Relaxed structures: Ta on InAlAs2(001)

The contact is strained to fit the semiconductor's face, in one or more orientations, and the learned potential PET-MAD chose the terminations. DFT then relaxed each cell, with the semiconductor's middle held.

A periodic cell with two interfaces (Al17As42In20Ta64), relaxed in r2SCAN:
143
Lattice="4.1556 8.3112 0 -8.3112 4.1556 0 -0.4632 4.6835 35.8468" pbc="T T T"
As -6.233 4.156 0
As -2.078 4.156 0
As 2.078 4.156 0
As -2.078 8.311 0
As 2.078 8.311 0
In -2.078 2.078 1.603
In -6.233 6.233 1.603
In -2.078 6.233 1.603
In 2.078 6.233 1.603
In -2.078 10.389 1.603
As 0 2.078 3.206
As -4.156 6.233 3.206
As 0 6.233 3.206
As -4.156 10.389 3.206
As 0 10.389 3.206
Al -4.156 4.156 4.554
Al 0 4.156 4.554
Al -4.156 8.311 4.554
Al 0 8.311 4.554
Al -4.156 12.467 4.554
As -6.244 4.047 5.868
As -2.066 8.232 5.927
As -6.223 8.418 5.87
As 2.067 8.385 5.927
As -2.078 4.152 5.986
In -6.234 6.232 7.237
In 2.459 6.337 7.516
In -2.464 10.284 7.512
In -1.506 6.224 7.677
In 1.5 10.388 7.677
As 0.001 8.299 9.642
Al -4.158 10.376 9.658
As -2.082 4.145 9.827
As 1.093 5.066 9.812
Al -6.241 6.22 9.791
As -3.302 7.312 9.791
As 3.3 9.285 9.79
As -1.092 11.53 9.807
Ta -1.05 6.241 10.826
Ta 1.047 10.358 10.823
Ta 2.023 7.274 10.956
Ta -2.026 9.321 10.953
Ta -0.061 3.129 11.111
Ta -4.102 5.16 11.11
Ta -5.209 8.314 11.189
Ta -3.103 12.435 11.187
Ta 0 8.3 12.597
Ta -4.154 10.377 12.627
Ta -2.078 4.143 12.685
Ta 1.012 5.215 12.688
Ta -6.234 6.221 12.683
Ta -3.085 7.266 12.674
Ta 3.085 9.333 12.671
Ta -1.01 11.383 12.684
Ta -0.003 3.106 14.317
Ta -4.156 5.183 14.319
Ta -1.039 6.231 14.292
Ta 2.076 7.264 14.294
Ta -5.19 8.309 14.328
Ta -2.073 9.334 14.287
Ta 1.034 10.363 14.296
Ta -3.111 12.444 14.329
Ta -0.006 8.295 15.947
Ta -2.079 4.149 15.976
Ta 1.031 5.189 15.98
Ta -6.226 6.225 16.016
Ta -3.101 7.264 15.985
Ta 3.104 9.33 15.973
Ta -4.149 10.371 15.993
Ta -1.032 11.406 15.982
Ta -0.011 3.091 17.624
Ta -4.15 5.185 17.636
Ta -1.035 6.23 17.646
Ta 2.076 7.254 17.604
Ta -5.18 8.298 17.634
Ta -2.066 9.337 17.633
Ta 1.03 10.372 17.616
Ta -3.119 12.445 17.616
Ta -2.084 4.154 19.287
Ta 1.047 5.157 19.288
Ta -6.236 6.209 19.322
Ta -3.11 7.264 19.322
Ta -0.005 8.303 19.308
Ta 3.12 9.322 19.3
Ta -4.135 10.361 19.314
Ta -1.057 11.426 19.311
Ta -1.022 6.229 20.906
Ta -8.333 7.237 20.929
Ta 1.033 10.391 20.928
Ta -6.225 11.394 20.937
Ta -4.162 5.199 20.977
Ta -5.187 8.27 20.977
Ta -2.059 9.334 20.964
Ta -3.14 12.458 20.969
Ta -2.118 4.134 22.521
Ta -7.232 9.338 22.507
Ta -4.155 10.353 22.525
Ta -1.041 11.436 22.518
Ta 0.139 8.37 22.623
Ta -5.357 13.416 22.664
Ta -6.256 6.21 22.799
Ta -3.097 7.264 22.799
As -0.913 6.202 23.684
As -8.429 7.287 23.702
As -4.134 5.075 23.881
As -5.213 8.397 23.875
As -1.929 9.359 23.864
As -3.26 12.427 23.864
In 1.626 7.275 25.185
In 1.636 10.394 25.263
In -2.668 7.044 25.777
In -2.427 14.767 25.772
In -2.548 10.917 26.021
As -0.368 6.812 27.136
As -4.848 10.9 27.198
As -0.248 10.931 27.2
As -4.694 15.021 27.173
As -4.625 6.758 27.481
Al -0.459 4.692 28.48
Al -0.44 8.823 28.572
Al -4.64 12.997 28.584
Al -4.685 8.888 28.67
Al -0.392 12.945 28.674
As -2.539 8.861 29.926
As -2.538 12.971 29.929
As -6.762 8.843 29.955
As 1.612 8.838 29.959
As 1.687 12.992 29.954
In -2.541 6.761 31.549
In -6.697 10.917 31.549
In -2.541 10.917 31.549
In 1.615 10.917 31.549
In -2.541 15.073 31.549
As -4.619 6.761 33.151
As -0.463 6.761 33.151
As -4.619 10.917 33.151
As -0.463 10.917 33.151
As -4.619 15.073 33.151
Al -0.463 4.683 34.499
Al -4.619 8.839 34.499
Al -0.463 8.839 34.499
Al -4.619 12.995 34.499
Al -0.463 12.995 34.499
